Relaxed point defects in YSe2H (Pmn21)

Each is one defect in a periodic cell, named by the atoms that it adds and removes. Nearby atoms may have rearranged, and its site needn't be the most stable one. Unless it was free, the lattice is the bulk crystal's, which may come from another functional.

One Se vacancy (H12Se23Y12, charge +2), loosely relaxed in r2SCAN:
47
Lattice="0 6.3123 -7.0756 0 -6.3123 -7.0756 -12.7017 0 0" pbc="T T T"
Se -8.392 0.079 -11.837
Se -4.31 0.078 -11.836
Se -0.001 0.134 -11.785
H 0 -1.045 -10.862
H -8.412 -1.057 -10.844
H -4.29 -1.057 -10.843
Y -10.448 1.725 -10.691
Y -2.254 1.725 -10.689
Y -6.351 1.832 -10.581
Se 0.001 -3.211 -9.695
Se -8.347 -2.944 -9.499
Se -4.355 -2.949 -9.494
Se -8.486 3.28 -9.545
Se -4.214 3.28 -9.544
Se -12.7 3.125 -9.411
Se -10.611 -0.029 -8.294
Se -2.094 -0.029 -8.292
Se -6.351 -0.008 -8.228
H -2.037 -5.246 -7.351
Y -0.001 -1.899 -7.358
H -10.664 -5.246 -7.349
H -6.351 -5.214 -7.303
H -10.654 1.115 -7.314
H -2.048 1.114 -7.312
H -6.351 1.163 -7.277
Y -8.461 4.527 -7.063
Y -4.24 4.527 -7.063
Y -8.454 -1.694 -7.001
Y -4.247 -1.696 -7
Y -12.7 4.597 -6.897
Se -6.351 -3.194 -5.979
Se -10.596 3.031 -5.965
Se -2.102 3.033 -5.969
Se -6.35 3.065 -5.983
Se -10.651 -3.107 -5.95
Se -2.047 -3.104 -5.945
Se -8.498 0.076 -4.659
Se -4.204 0.077 -4.661
H -8.49 -1.101 -3.699
H -4.21 -1.099 -3.7
Y -6.352 1.751 -3.533
Y -10.355 1.899 -3.435
Y -2.345 1.899 -3.439
H -12.7 -2.059 -3.297
Se -10.61 -0.088 -1.223
Se -6.351 -0.059 -1.183
Se -2.091 -0.089 -1.225

One Se vacancy (H12Se23Y12, charge -2), relaxed in r2SCAN:
47
Lattice="0 6.3123 -7.0756 0 -6.3123 -7.0756 -12.7017 0 0" pbc="T T T"
Se -12.681 0.009 -11.761
Se -8.474 0.007 -11.773
Se -4.209 -0.039 -11.731
H -8.492 -1.166 -10.81
H -4.172 -1.226 -10.776
H -12.695 -1.148 -10.79
Y -10.583 1.741 -10.555
Y -6.33 1.698 -10.598
Y -2.094 1.734 -10.581
Se -4.077 -3.152 -9.516
Se -8.592 -3.115 -9.534
Se -12.7 3.187 -9.495
Se -8.434 3.166 -9.485
Se -4.232 3.155 -9.479
Se -0.019 -3.046 -9.428
Se -2.109 -0.126 -8.265
Se -10.623 -0.092 -8.181
Se -6.343 -0.077 -8.219
H -10.583 -5.208 -7.282
H -6.339 -5.244 -7.28
H -2.11 -5.21 -7.275
H -6.382 1.123 -7.29
H -2.137 1.055 -7.332
H -10.662 1.074 -7.223
Y -8.448 -1.796 -7.095
Y -4.244 -1.811 -7.08
Y -8.482 4.511 -7.062
Y -0.011 4.505 -7.061
Y -0.026 -1.842 -7.008
Y -4.207 4.502 -7.039
Se -2.146 -3.346 -5.993
Se -10.58 3.034 -5.995
Se -6.359 3.044 -5.964
Se -2.11 2.999 -6.012
Se -10.571 -3.257 -5.93
Se -6.367 -3.251 -5.928
Se -4.253 0.037 -4.701
Se -8.498 0.068 -4.742
H -12.655 0.758 -4.156
H -8.463 -1.09 -3.797
H -4.264 -1.137 -3.77
Y -1.911 1.6 -3.613
Y -10.765 1.694 -3.566
Y -6.331 1.83 -3.454
Se -10.592 -0.073 -1.152
Se -6.345 -0.083 -1.17
Se -2.128 -0.09 -1.154

One Se vacancy (H12Se23Y12, charge -1, atomic moments summing to 0.5 μB), loosely relaxed in r2SCAN:
47
Lattice="0 6.3123 -7.0756 0 -6.3123 -7.0756 -12.7017 0 0" pbc="T T T"
Se -12.694 0.028 -11.783
Se -8.479 0 -11.758
Se -4.221 -0.021 -11.744
H -8.485 -1.173 -10.799
H -4.2 -1.202 -10.789
H -12.699 -1.121 -10.805
Y -10.596 1.74 -10.559
Y -6.344 1.717 -10.599
Y -2.102 1.733 -10.568
Se -4.109 -3.162 -9.519
Se -8.545 -3.136 -9.509
Se -8.451 3.165 -9.485
Se -4.24 3.163 -9.487
Se 0.001 3.191 -9.506
Se -0.024 -3.008 -9.432
Se -10.607 -0.089 -8.197
Se -6.351 -0.094 -8.235
Se -2.115 -0.107 -8.242
H -6.347 -5.259 -7.294
H -10.587 -5.24 -7.294
H -2.117 -5.226 -7.292
H -6.355 1.074 -7.277
H -2.134 1.067 -7.3
H -10.609 1.081 -7.246
Y -8.474 -1.805 -7.065
Y -4.227 -1.819 -7.08
Y -8.479 4.506 -7.05
Y -0.01 4.497 -7.066
Y -0.02 -1.816 -7.006
Y -4.215 4.496 -7.04
Se -6.353 -3.271 -5.969
Se -2.134 -3.304 -5.963
Se -10.584 3.036 -5.988
Se -6.357 3.035 -5.97
Se -2.111 3.008 -6.008
Se -10.583 -3.251 -5.929
Se -4.216 0.032 -4.712
Se -8.517 0.064 -4.719
H -12.651 0.781 -4.126
H -8.486 -1.096 -3.775
H -4.245 -1.138 -3.775
Y -1.893 1.62 -3.602
Y -10.772 1.715 -3.547
Y -6.327 1.787 -3.481
Se -10.592 -0.091 -1.171
Se -6.348 -0.105 -1.177
Se -2.124 -0.095 -1.163

One Y vacancy (H12Se24Y11, charge -3), relaxed in r2SCAN:
47
Lattice="0 6.3123 -7.0756 0 -6.3123 -7.0756 -12.7017 0 0" pbc="T T T"
Se -8.445 0.038 -11.822
Se -4.255 0.037 -11.826
Se -12.698 0.028 -11.715
H -8.381 -1.136 -10.889
H -4.318 -1.135 -10.892
Y -6.349 1.814 -10.675
Y -10.692 1.621 -10.564
Y -2.007 1.623 -10.57
H 0.001 -1.97 -10.36
Se -8.457 -3.145 -9.56
Se -4.242 -3.147 -9.559
Se -8.486 3.218 -9.588
Se -4.211 3.218 -9.587
Se 0 -3.11 -9.384
Se -12.699 3.156 -9.445
Se -10.5 -0.055 -8.267
Se -2.21 -0.059 -8.277
Se -6.35 -0.017 -8.301
H -6.35 -5.196 -7.404
H -10.405 1.127 -7.36
H -2.292 1.121 -7.364
H -6.349 1.16 -7.345
Y -8.488 -1.74 -7.179
Y -4.216 -1.744 -7.177
Y -8.608 4.594 -7.162
Y -4.094 4.594 -7.163
Y -12.699 4.755 -7.04
H -10.489 -4.447 -6.847
H -2.211 -4.444 -6.848
Se -6.351 -3.19 -6.055
Se -6.348 3.113 -6.062
Se -10.519 -3.245 -5.941
Se -2.172 -3.239 -5.948
Se -10.598 3.131 -5.909
Se -2.099 3.131 -5.91
Se -8.481 -0.01 -4.75
Se -4.221 -0.007 -4.751
Se 0 0.047 -4.734
H -8.438 -1.197 -3.795
H -4.261 -1.194 -3.797
H -12.7 -1.085 -3.758
Y -6.351 1.765 -3.644
Y -10.644 1.623 -3.49
Y -2.055 1.624 -3.49
Se -6.352 -0.062 -1.257
Se -10.591 -0.006 -1.151
Se -2.111 -0.009 -1.154

One Y vacancy (H12Se24Y11, charge -2, atomic moments summing to 0.6 μB), loosely relaxed in r2SCAN:
47
Lattice="0 6.3123 -7.0756 0 -6.3123 -7.0756 -12.7017 0 0" pbc="T T T"
Se -8.436 0.047 -11.827
Se -4.265 0.031 -11.81
Se 0 0.029 -11.722
H -8.387 -1.125 -10.889
H -4.322 -1.146 -10.875
Y -6.345 1.81 -10.674
Y -10.647 1.632 -10.569
Y -2.051 1.609 -10.545
H 0 -1.97 -10.312
Se -8.457 -3.136 -9.558
Se -8.476 3.233 -9.596
Se -4.21 3.223 -9.589
Se -4.241 -3.142 -9.549
Se -12.699 -3.116 -9.353
Se -12.7 3.132 -9.411
Se -10.525 -0.064 -8.296
Se -2.161 -0.078 -8.265
Se -6.357 0.009 -8.288
H -6.347 -5.199 -7.405
H -10.457 1.118 -7.381
H -2.27 1.111 -7.365
H -6.355 1.191 -7.329
Y -8.478 -1.742 -7.171
Y -4.222 -1.732 -7.181
Y -8.588 4.591 -7.156
Y -4.12 4.59 -7.152
Y -12.699 4.726 -7.021
H -10.528 -4.433 -6.844
H -2.13 -4.448 -6.849
Se -6.346 -3.196 -6.061
Se -6.35 3.11 -6.07
Se -10.557 -3.23 -5.951
Se -2.164 -3.259 -5.933
Se -10.593 3.119 -5.932
Se -2.108 3.13 -5.927
Se -12.698 0.048 -4.758
Se -8.479 0 -4.761
Se -4.222 0.001 -4.761
H -8.442 -1.184 -3.805
H -4.258 -1.178 -3.806
H -12.7 -1.078 -3.786
Y -6.351 1.769 -3.637
Y -10.639 1.644 -3.504
Y -2.059 1.643 -3.507
Se -6.352 -0.064 -1.259
Se -10.61 -0.037 -1.168
Se -2.094 -0.04 -1.16

One interstitial Se atom (H12Se25Y12, charge -2), loosely relaxed in r2SCAN:
49
Lattice="0 6.3123 -7.0756 0 -6.3123 -7.0756 -12.7017 0 0" pbc="T T T"
Se -4.237 0.035 -11.821
Se -12.644 0.07 -11.814
Se -8.533 0.067 -11.809
Y -10.586 2.113 -10.86
H -12.58 -1.068 -10.832
H -8.592 -1.072 -10.827
H -4.236 -1.107 -10.827
Y -6.353 1.694 -10.612
Y -2.121 1.696 -10.612
Se -12.528 -3.125 -9.51
Se -8.645 -3.123 -9.513
Se -4.236 3.158 -9.51
Se -4.234 -2.868 -9.364
Se -8.361 3.086 -9.441
Se -0.109 3.088 -9.445
Se -10.584 -0.034 -8.397
Se -6.377 -0.1 -8.21
Se -2.092 -0.103 -8.213
H -10.58 -5.156 -7.471
H -10.586 1.082 -7.396
H -6.409 1.106 -7.323
H -2.056 1.1 -7.323
H -6.343 -5.208 -7.236
H -2.122 -5.208 -7.239
Y -12.632 4.527 -7.091
Y -8.539 4.526 -7.088
Y -4.235 4.55 -7.116
Y -12.536 -1.782 -6.971
Y -8.632 -1.78 -6.97
Y -4.234 -1.661 -6.854
Se -10.581 -3.852 -6.592
Se -10.585 3.011 -5.952
Se -6.376 -3.217 -5.949
Se -2.09 -3.212 -5.947
Se -6.329 3.176 -5.932
Se -2.136 3.179 -5.936
Se -10.584 -1.487 -4.861
Se -7.964 0.225 -4.766
Se -0.5 0.233 -4.774
Se -4.233 0.265 -4.621
H -8.02 -0.892 -3.787
H -0.448 -0.885 -3.796
H -4.229 -0.889 -3.679
Y -10.585 1.288 -3.687
Y -6.357 2.039 -3.377
Y -2.114 2.041 -3.381
Se -10.585 -0.425 -1.405
Se -6.362 -0.01 -1.171
Se -2.108 -0.009 -1.174

One interstitial Se atom (H12Se25Y12, charge -1, atomic moments summing to 0.7 μB), loosely relaxed in r2SCAN:
49
Lattice="0 6.3123 -7.0756 0 -6.3123 -7.0756 -12.7017 0 0" pbc="T T T"
Se -12.684 0.066 -11.821
Se -8.492 0.063 -11.817
Se -4.236 0.067 -11.806
H -12.636 -1.075 -10.839
H -8.534 -1.078 -10.835
H -4.235 -1.077 -10.822
Y -10.587 1.943 -10.801
Y -6.346 1.729 -10.588
Y -2.125 1.73 -10.587
Se -12.611 -3.064 -9.518
Se -8.561 -3.062 -9.52
Se -4.235 3.206 -9.5
Se -4.232 -2.895 -9.389
Se -8.407 3.097 -9.437
Se -0.063 3.103 -9.442
Se -10.584 -0.047 -8.375
Se -6.373 -0.086 -8.213
Se -2.089 -0.09 -8.215
H -10.58 -5.432 -7.592
H -10.586 1.076 -7.389
H -6.393 1.102 -7.302
H -2.068 1.095 -7.301
H -6.365 -5.188 -7.239
H -2.105 -5.187 -7.24
Y -8.471 4.523 -7.08
Y -0.002 4.525 -7.082
Y -4.237 4.584 -7.094
Y -12.57 -1.776 -6.978
Y -8.593 -1.77 -6.979
Y -4.232 -1.674 -6.889
Se -10.577 -3.875 -6.577
Se -10.586 3.083 -5.982
Se -6.38 -3.208 -5.94
Se -2.084 -3.206 -5.937
Se -6.315 3.163 -5.941
Se -2.155 3.161 -5.945
Se -10.581 -1.74 -4.92
Se -8.116 0.262 -4.746
Se -0.35 0.26 -4.747
Se -4.236 0.21 -4.621
H -8.143 -0.852 -3.759
H -0.324 -0.855 -3.76
H -4.234 -0.95 -3.676
Y -10.586 1.624 -3.615
Y -6.323 1.986 -3.409
Y -2.147 1.985 -3.415
Se -10.587 -0.378 -1.467
Se -6.367 0.001 -1.166
Se -2.107 0.002 -1.166

One interstitial Y atom (H12Se24Y13, charge +3), loosely relaxed in r2SCAN:
49
Lattice="0 6.3123 -7.0756 0 -6.3123 -7.0756 -12.7017 0 0" pbc="T T T"
Se -8.359 -0.007 -11.895
Se -0.154 -0.012 -11.882
Se -4.253 0.079 -11.842
H -8.349 -1.176 -10.931
H -0.164 -1.177 -10.914
H -4.264 -1.075 -10.871
Y -10.605 1.162 -10.595
Y -6.308 1.764 -10.644
Y -2.202 1.759 -10.627
Se -8.429 -3.014 -9.551
Se -12.549 3.07 -9.561
Se -8.657 3.069 -9.563
Se -4.256 3.277 -9.571
Se -4.26 -2.985 -9.543
Se -0.083 -3.016 -9.535
Se -2.153 -0.052 -8.274
Se -6.366 -0.049 -8.29
Se -10.624 -0.109 -8.074
H -10.605 -5.109 -7.47
H -2.046 -5.252 -7.367
H -6.458 -5.249 -7.386
H -6.367 1.114 -7.332
H -2.153 1.108 -7.313
H -10.614 1.173 -7.243
Y -8.385 -1.776 -7.118
Y -0.145 -1.79 -7.094
Y -8.408 4.482 -7.096
Y -0.096 4.477 -7.09
Y -4.251 4.575 -7.11
Y -4.263 -1.742 -7.042
Se -10.6 3.05 -6.058
Se -6.337 3.044 -6.05
Se -6.379 -3.25 -6.004
Se -2.156 -3.264 -5.998
Se -2.166 3.043 -6.042
Se -10.609 -3.266 -5.881
Se -12.661 0.141 -4.763
Se -8.558 0.145 -4.778
Se -4.254 0.081 -4.723
H -4.255 -1.08 -3.755
H -8.057 -0.842 -3.77
Y -10.6 -1.64 -3.68
H -0.448 -0.823 -3.728
Y -6.285 1.846 -3.547
Y -2.23 1.848 -3.536
Y -10.612 2.072 -3.507
Se -6.392 -0.08 -1.281
Se -2.108 -0.079 -1.27
Se -10.604 -0.049 -1.212

One interstitial Y atom (H12Se24Y13, charge +2, atomic moments summing to 0.7 μB), relaxed in r2SCAN:
49
Lattice="0 6.3123 -7.0756 0 -6.3123 -7.0756 -12.7017 0 0" pbc="T T T"
Se -8.383 -0.013 -11.848
Se -0.126 -0.018 -11.84
Se -4.255 0.077 -11.848
H -8.38 -1.178 -10.884
H -0.133 -1.183 -10.877
H -4.255 -1.077 -10.878
Y -10.605 1.388 -10.654
Y -6.33 1.76 -10.644
Y -2.179 1.758 -10.643
Se -4.254 3.255 -9.569
Se -8.446 -3.059 -9.54
Se -0.067 -3.066 -9.533
Se -4.255 -3.001 -9.535
Se -12.621 3.128 -9.529
Se -8.587 3.13 -9.53
Se -6.357 -0.047 -8.287
Se -2.163 -0.045 -8.283
Se -10.612 -0.09 -8.18
H -10.605 -5.051 -7.532
H -6.442 -5.242 -7.362
H -2.071 -5.241 -7.359
H -10.611 1.144 -7.284
H -6.351 1.118 -7.329
H -2.166 1.119 -7.324
Y -8.424 -1.758 -7.128
Y -0.094 -1.758 -7.126
Y -8.428 4.486 -7.061
Y -0.084 4.486 -7.059
Y -4.256 4.563 -7.117
Y -4.259 -1.747 -7.039
Se -10.606 3.017 -6.059
Se -6.389 -3.233 -5.999
Se -2.128 -3.234 -5.997
Se -6.329 3.038 -6.034
Se -2.181 3.039 -6.032
Se -10.608 -3.218 -5.921
Se -8.494 0.133 -4.799
Se -0.019 0.131 -4.794
Se -4.26 0.07 -4.713
H -4.259 -1.097 -3.753
H -8.1 -0.946 -3.826
H -0.413 -0.941 -3.815
Y -10.605 -1.575 -3.622
Y -6.299 1.836 -3.534
Y -2.215 1.832 -3.535
Y -10.608 1.965 -3.525
Se -6.402 -0.076 -1.254
Se -2.112 -0.077 -1.251
Se -10.609 -0.083 -1.122

One interstitial H atom (H13Se24Y12, charge +1), loosely relaxed in r2SCAN:
49
Lattice="0 6.3123 -7.0756 0 -6.3123 -7.0756 -12.7017 0 0" pbc="T T T"
Se -12.699 0.084 -11.825
Se -8.475 0.08 -11.828
Se -4.234 0.086 -11.816
H -12.669 -1.071 -10.865
H -8.499 -1.077 -10.87
H -4.237 -1.069 -10.848
Y -6.34 1.806 -10.635
Y -2.132 1.81 -10.63
Y -10.586 1.671 -10.466
Se -12.685 -3.076 -9.486
Se -8.482 -3.074 -9.496
Se -4.239 -3.032 -9.518
Se -12.677 3.223 -9.54
Se -8.488 3.223 -9.543
Se -4.236 3.262 -9.546
Se -6.286 0.019 -8.274
Se -2.195 0.023 -8.269
Se -10.593 -0.038 -8.166
H -10.556 -5.351 -7.298
H -6.369 -5.22 -7.316
H -2.105 -5.22 -7.312
H -6.324 1.186 -7.301
H -2.157 1.19 -7.296
H -10.588 1.176 -7.241
Y -8.34 -1.656 -7.145
Y -0.142 -1.648 -7.134
Y -8.44 4.517 -7.078
Y -0.033 4.516 -7.073
Y -4.236 4.559 -7.08
Y -4.24 -1.739 -7.044
Se -6.368 -3.219 -6.021
Se -2.107 -3.218 -6.02
Se -10.587 3.059 -6.012
Se -6.337 3.056 -6.003
Se -2.131 3.06 -5.997
Se -10.586 -3.075 -5.888
H -10.487 -1.923 -4.954
Se -8.465 0.079 -4.727
Se -4.236 0.095 -4.704
Se -0.016 0.081 -4.719
H -8.415 -1.084 -3.774
H -4.236 -1.074 -3.752
H -0.052 -1.085 -3.768
Y -10.593 1.805 -3.549
Y -6.341 1.793 -3.511
Y -2.134 1.799 -3.506
Se -10.586 -0.104 -1.237
Se -6.36 -0.062 -1.202
Se -2.113 -0.061 -1.198

One interstitial H atom (H13Se24Y12, charge -1), loosely relaxed in r2SCAN:
49
Lattice="0 6.3123 -7.0756 0 -6.3123 -7.0756 -12.7017 0 0" pbc="T T T"
H -10.938 0.663 -12.753
Se -4.256 0.073 -11.854
Se -8.345 -0.055 -11.768
Se -0.201 -0.112 -11.737
H -4.244 -1.076 -10.883
H -0.144 -1.266 -10.757
H -8.34 -1.201 -10.783
Y -10.604 1.701 -10.807
Y -6.366 1.781 -10.644
Y -2.145 1.772 -10.633
Se -8.492 3.131 -9.566
Se -0.009 3.136 -9.587
Se -8.464 -3.077 -9.489
Se -0.004 -3.097 -9.475
Se -4.228 -3.036 -9.522
Se -4.249 3.242 -9.542
Se -10.589 0.019 -8.336
Se -6.287 0.01 -8.25
Se -2.157 -0.001 -8.247
H -10.595 1.178 -7.366
H -6.384 -5.237 -7.338
H -2.106 -5.237 -7.337
H -6.304 1.197 -7.3
H -2.156 1.185 -7.297
Y -12.613 4.531 -7.177
Y -8.602 4.547 -7.17
Y -4.223 -1.756 -7.051
Y -0.004 -1.661 -7.089
Y -8.44 -1.639 -7.108
Y -4.253 4.523 -7.081
H -10.502 -5.072 -5.992
Se -6.367 -3.196 -6.013
Se -2.085 -3.214 -6.009
Se -6.393 3.077 -6.024
Se -2.113 3.066 -6.027
Se -10.605 3.058 -5.906
Se -10.552 -2.696 -5.753
Se -8.408 0.114 -4.702
Se -4.235 0.08 -4.713
Se -0.053 0.101 -4.702
H -8.433 -1.086 -3.794
H -4.242 -1.085 -3.757
H -0.048 -1.101 -3.791
Y -6.346 1.823 -3.539
Y -2.124 1.811 -3.541
Y -10.582 1.651 -3.376
Se -10.608 -0.185 -1.263
Se -6.371 -0.073 -1.225
Se -2.135 -0.076 -1.223

Se in place of one Y atom (H12Se25Y11, charge +1), loosely relaxed in r2SCAN:
48
Lattice="0 6.3123 -7.0756 0 -6.3123 -7.0756 -12.7017 0 0" pbc="T T T"
Se -12.695 0.066 -11.789
Se -8.482 0.126 -11.846
Se -4.217 0.119 -11.841
H -8.541 -1.018 -10.868
H -4.172 -1.025 -10.862
H -12.695 -1.047 -10.785
Y -6.349 1.811 -10.621
Y -10.615 1.725 -10.501
Y -2.078 1.711 -10.496
Se -8.486 -3.043 -9.511
Se -4.236 -3.049 -9.507
Se -12.7 3.223 -9.506
Se -8.496 3.24 -9.539
Se -4.196 3.22 -9.529
Se -0.002 -3.018 -9.37
Se -10.63 -0.115 -8.268
Se -2.078 -0.128 -8.26
Se -6.346 -0.027 -8.269
H -10.633 -5.276 -7.318
H -2.067 -5.276 -7.31
H -6.35 -5.239 -7.305
H -10.714 0.992 -7.269
H -1.984 0.976 -7.26
H -6.348 1.133 -7.302
Se -0.004 -2.099 -7.059
Y -8.473 -1.686 -7.107
Y -4.235 -1.701 -7.096
Y -8.467 4.527 -7.051
Y -4.234 4.524 -7.049
Y -0.002 4.499 -7.028
Se -10.771 -3.222 -6.065
Se -6.362 -3.184 -6.004
Se -1.93 -3.217 -6.045
Se -6.351 3.057 -5.985
Se -10.586 3.1 -5.911
Se -2.112 3.102 -5.899
Se -8.46 0.071 -4.715
Se -4.259 0.073 -4.711
Se -0.011 0.164 -4.677
H -8.457 -1.093 -3.761
H -4.253 -1.086 -3.757
H -0.007 -0.958 -3.695
Y -10.546 1.723 -3.504
Y -2.168 1.727 -3.496
Y -6.363 1.804 -3.498
Se -10.603 -0.115 -1.194
Se -6.351 -0.077 -1.191
Se -2.102 -0.112 -1.189

Se in place of one Y atom (H12Se25Y11, charge -1), loosely relaxed in r2SCAN:
48
Lattice="0 6.3123 -7.0756 0 -6.3123 -7.0756 -12.7017 0 0" pbc="T T T"
Se -12.688 0.146 -11.799
Se -4.249 0.056 -11.807
Se -8.443 0.027 -11.726
H -4.3 -1.118 -10.864
H -8.356 -1.152 -10.794
H -0.053 -0.936 -10.763
Y -6.349 1.837 -10.689
Y -2.121 1.735 -10.518
Y -10.542 1.702 -10.417
Se -4.259 -3.1 -9.569
Se -4.24 3.285 -9.568
Se -8.506 -3.117 -9.5
Se -0.133 -2.993 -9.451
Se -12.695 3.223 -9.527
Se -8.426 3.279 -9.525
Se -10.553 -0.137 -8.274
Se -2.103 -0.054 -8.323
Se -6.356 0.052 -8.313
H -2.156 1.107 -7.391
H -2.326 -5.259 -7.313
H -6.334 -5.181 -7.32
H -10.606 0.999 -7.315
H -6.363 1.209 -7.33
Y -4.232 -1.622 -7.224
Y -8.423 -1.687 -7.129
Y -4.241 4.535 -7.072
Y -12.622 4.633 -7.101
Y -8.574 4.598 -7.06
Se -0.115 -3.21 -7.027
H -10.299 -4.816 -6.922
Se -2.368 -3.375 -6.05
Se -6.27 -3.134 -6.029
Se -6.395 3.082 -6.02
Se -10.219 -3.501 -5.937
Se -2.071 3.198 -5.943
Se -10.626 3.146 -5.837
Se -4.292 0.067 -4.767
Se -0.024 0.135 -4.754
Se -8.532 0.044 -4.709
H -8.471 -1.131 -3.757
H -4.278 -1.112 -3.823
H -0.032 -0.975 -3.761
Y -2.141 1.702 -3.609
Y -6.401 1.776 -3.549
Y -10.678 1.656 -3.428
Se -2.155 -0.082 -1.222
Se -6.366 -0.047 -1.174
Se -10.561 0.046 -1.044

Se in place of one Y atom (H12Se25Y11, charge -3), relaxed in r2SCAN:
48
Lattice="0 6.3123 -7.0756 0 -6.3123 -7.0756 -12.7017 0 0" pbc="T T T"
Se -4.272 -0.053 -11.767
Se -12.679 0.104 -11.827
Se -8.415 0.067 -11.84
H -8.329 -1.098 -10.895
H -4.391 -1.246 -10.838
Y -2.019 1.823 -10.796
Y -6.317 1.82 -10.699
Y -10.657 1.623 -10.569
H -0.026 -1.884 -10.344
Se -4.215 -3.094 -9.565
Se -8.432 3.232 -9.579
Se -4.241 3.299 -9.629
Se -8.42 -3.05 -9.514
Se -0.009 -3.027 -9.362
Se -12.619 3.149 -9.409
Se -2.253 0.05 -8.508
Se -6.266 -0.017 -8.316
Se -10.481 -0.034 -8.248
H -2.063 -5.357 -7.602
H -2.056 1.087 -7.465
H -10.394 1.163 -7.364
H -6.304 1.158 -7.38
H -6.302 -5.122 -7.331
Y -8.524 4.637 -7.186
Y -4.029 -1.678 -7.077
Y -8.409 -1.65 -7.128
Y -4.169 4.526 -7.134
Y -12.561 4.693 -7.029
H -10.418 -4.37 -6.822
Se -2.802 -4.071 -6.391
Se -6.349 3.124 -6.058
Se -6.309 -3.085 -6.012
Se -2.052 3.145 -5.977
Se -10.439 -3.179 -5.911
Se -10.488 3.154 -5.889
Se -1.59 -2.219 -5.591
Se -4.286 0.148 -4.752
Se -12.596 0.136 -4.668
Se -8.455 0.056 -4.697
H -8.408 -1.141 -3.757
H -4.255 -1.04 -3.807
H -12.527 -0.941 -3.637
Y -6.34 1.847 -3.59
Y -2.057 1.753 -3.599
Y -10.575 1.731 -3.416
Se -2.022 -0.297 -1.474
Se -10.525 0.007 -1.164
Se -6.279 0.022 -1.206

Se in place of one Y atom (H12Se25Y11, charge -2, atomic moments summing to 0.7 μB), loosely relaxed in r2SCAN:
48
Lattice="0 6.3123 -7.0756 0 -6.3123 -7.0756 -12.7017 0 0" pbc="T T T"
Se -4.261 -0.05 -11.776
Se -12.669 0.095 -11.819
Se -8.401 0.081 -11.842
H -8.331 -1.081 -10.895
H -4.327 -1.25 -10.844
Y -1.97 1.726 -10.71
Y -6.312 1.833 -10.695
Y -10.624 1.644 -10.578
H -0.022 -1.896 -10.357
Se -4.209 -3.072 -9.577
Se -8.426 3.261 -9.59
Se -4.174 3.277 -9.63
Se -8.423 -3.051 -9.527
Se -0.007 -3.055 -9.383
Se -12.628 3.161 -9.427
Se -2.162 0 -8.451
Se -10.491 -0.026 -8.265
Se -6.298 0.008 -8.313
H -1.982 -5.402 -7.547
H -2.106 1.105 -7.454
H -10.379 1.164 -7.373
H -6.317 1.184 -7.365
H -6.29 -5.138 -7.337
Y -8.527 4.651 -7.18
Y -8.453 -1.654 -7.128
Y -4.12 -1.621 -7.143
Y -4.194 4.51 -7.129
Y -12.528 4.681 -7.016
H -10.453 -4.413 -6.85
Se -2.851 -3.98 -6.307
Se -6.355 3.11 -6.066
Se -6.308 -3.11 -6.036
Se -2.048 3.139 -6.011
Se -10.504 -3.192 -5.947
Se -10.481 3.142 -5.899
Se -1.65 -2.165 -5.558
Se -4.271 0.141 -4.759
Se -8.459 0.05 -4.696
Se -12.606 0.115 -4.681
H -8.408 -1.155 -3.757
H -4.256 -1.05 -3.822
H -12.527 -0.94 -3.625
Y -6.354 1.834 -3.592
Y -2.059 1.787 -3.631
Y -10.561 1.721 -3.43
Se -2.024 -0.249 -1.435
Se -6.274 0.009 -1.215
Se -10.542 0.023 -1.149

Se in place of one H atom (H11Se25Y12, charge +1), loosely relaxed in r2SCAN:
48
Lattice="0 6.3123 -7.0756 0 -6.3123 -7.0756 -12.7017 0 0" pbc="T T T"
Se -8.41 -0.033 -11.754
Se -4.303 0.039 -11.811
Se -0.025 0.021 -11.652
H -8.443 -1.215 -10.793
H -4.306 -1.112 -10.822
H -0.031 -1.187 -10.714
Y -2.246 1.704 -10.665
Y -10.477 1.594 -10.612
Y -6.371 1.787 -10.594
Se -8.579 -3.103 -9.554
Se -4.398 -2.965 -9.5
Se -8.522 3.214 -9.538
Se -4.234 3.216 -9.51
Se -0.007 3.298 -9.535
Se -0.017 -3.047 -9.421
Se -2.089 -0.06 -8.282
Se -10.605 -0.055 -8.184
Se -6.356 -0.041 -8.246
H -2.184 1.111 -7.354
H -6.353 -5.238 -7.318
H -2.107 -5.219 -7.301
H -6.404 1.121 -7.284
H -10.556 1.151 -7.271
H -10.452 -5.097 -7.169
Y -8.433 -1.8 -7.107
Y -8.463 4.53 -7.076
Y -4.232 4.522 -7.068
Y -4.257 -1.709 -7.008
Y -0.007 -1.738 -6.918
Y -12.641 4.685 -6.938
Se -10.49 -3.451 -6.068
Se -6.338 -3.238 -5.982
Se -2.141 -3.23 -5.969
Se -10.588 3.086 -5.977
Se -6.34 3.056 -5.998
Se -2.046 3.1 -5.966
Se -0.304 0.496 -4.995
Se -8.543 0.043 -4.759
Se -4.241 0.133 -4.681
Se -11.798 -1.362 -4.104
H -8.492 -1.111 -3.796
H -4.216 -1.03 -3.735
Y -10.714 1.681 -3.494
Y -6.438 1.775 -3.535
Y -2.25 1.957 -3.385
Se -6.337 -0.077 -1.205
Se -2.106 -0.053 -1.197
Se -10.538 -0.003 -1.073
